Relaxed crystal structures

MgZn7Te8 (F-43m), relaxed in r2SCAN+rVV10:
{"group": "F-43m", "cell": {"a": 12.256}, "sites": [["Zn", "4a", 0, 0, 0], ["Zn", "24g", -0.0003, 0.25, 0.25], ["Mg", "4b", 0.5, 0.5, 0.5], ["Te", "16e", 0.3715, 0.3715, 0.3715], ["Te", "16e", 0.875, 0.875, 0.875]]}

Cd2ZnTe3 (P42/mmc), relaxed in r2SCAN+rVV10:
{"group": "P4_2/mmc", "cell": {"a": 7.91, "c": 7.784}, "sites": [["Zn", "2e", 0, 0, 0.25], ["Cd", "4k", 0.2429, 0.5, 0.5], ["Te", "4j", 0.2353, 0, 0], ["Te", "2f", 0.5, 0.5, 0.25]]}

CdTe (Pm-3n), relaxed in r2SCAN+rVV10:
{"group": "Pm-3n", "cell": {"a": 8.041}, "sites": [["Cd", "6c", 0.25, 0, 0.5], ["Te", "6d", 0.25, 0.5, 0]]}

CsLiZn2Te3 (P42/mmc), relaxed in r2SCAN+rVV10:
{"group": "P4_2/mmc", "cell": {"a": 7.614, "c": 7.569}, "sites": [["Cs", "2c", 0, 0.5, 0], ["Li", "2e", 0, 0, 0.25], ["Zn", "4k", 0.2403, 0.5, 0.5], ["Te", "4j", 0.2527, 0, 0], ["Te", "2f", 0.5, 0.5, 0.25]]}

Zn7BeTe8 (F-43m), relaxed in r2SCAN+rVV10:
{"group": "F-43m", "cell": {"a": 12.057}, "sites": [["Zn", "4a", 0, 0, 0], ["Zn", "24g", 0.001, 0.25, 0.25], ["Be", "4b", 0.5, 0.5, 0.5], ["Te", "16e", 0.3802, 0.3802, 0.3802], ["Te", "16e", 0.875, 0.875, 0.875]]}

Mg4Cd3ZnTe8 (P-4), relaxed in r2SCAN+rVV10:
{"group": "P-4", "cell": {"a": 6.419, "c": 12.864}, "sites": [["Zn", "1a", 0, 0, 0], ["Cd", "1d", 0.5, 0.5, 0.5], ["Cd", "2g", 0, 0.5, 0.2445], ["Mg", "1b", 0, 0, 0.5], ["Mg", "1c", 0.5, 0.5, 0], ["Mg", "2g", 0, 0.5, 0.7547], ["Te", "4h", 0.2445, 0.2381, 0.1172], ["Te", "4h", 0.7551, 0.7494, 0.6275]]}

Mg2HgZnTe4 (I-4), relaxed in r2SCAN+rVV10:
{"group": "I-4", "cell": {"a": 6.369, "c": 12.741}, "sites": [["Zn", "2a", 0, 0, 0], ["Hg", "2c", 0, 0.5, 0.25], ["Mg", "2b", 0, 0, 0.5], ["Mg", "2d", 0, 0.5, 0.75], ["Te", "8g", 0.2443, 0.2367, 0.1193]]}
